Relaxed structures: Fm-3m DyH2(111) on Fm-3m YH2(111)

1 cell of DyH2(111) on 1 of YH2(111), with [01-1] along [10-1]; the film is strained by +0.4% and +0.4% in the plane and +0.1% along its normal. The learned potential PET-MAD placed the film on the substrate, for up to three pairs of terminations. DFT then relaxed up to 6 Å on each side of the interface, with the rest of the substrate held and the rest of the film rigid, and the same atoms of each slab alone.

The interface (4 Dy, 16 H and 4 Y atoms), relaxed in r2SCAN+rVV10:
24
Lattice="3.671 0 0 -1.8355 3.1792 0 0 0 35.84" pbc="T T F"
H -0.007 2.123 6.55
Y 1.827 3.175 7.479
H 1.821 1.056 8.159
H 1.827 3.178 9.673
Y 1.827 1.057 10.446
H -0.008 2.118 11.19
H 1.835 1.063 12.682
Y -0.001 2.125 13.434
H 0 0.006 14.187
H 0.01 2.129 15.683
Y 0.011 0.01 16.439
H 1.847 1.071 17.182
H 0.018 0.014 18.685
Dy 1.853 1.074 19.418
H 0.02 2.135 20.161
H 1.861 1.075 21.66
Dy 0.026 2.136 22.399
H 0.025 0.018 23.144
H 0.021 2.138 24.625
Dy 0.024 0.018 25.368
H 1.857 1.077 26.141
H 0.021 0.014 27.659
Dy 1.859 1.077 28.33
H 0.018 2.142 29.256

The strained slab of Fm-3m DyH2(111) alone (4 Dy and 8 H atoms), relaxed in r2SCAN+rVV10:
12
Lattice="3.671 0 0 -1.8355 3.1792 0 0 0 24" pbc="T T F"
H 0.038 0.01 6.702
Dy 1.875 1.069 7.643
H 0.038 2.129 8.252
H 1.87 1.072 9.789
Dy 0.033 2.133 10.519
H 0.036 0.012 11.282
H 0.026 2.137 12.752
Dy 0.029 0.017 13.495
H 1.862 1.077 14.268
H 0.026 0.013 15.786
Dy 1.864 1.077 16.457
H 0.023 2.141 17.383
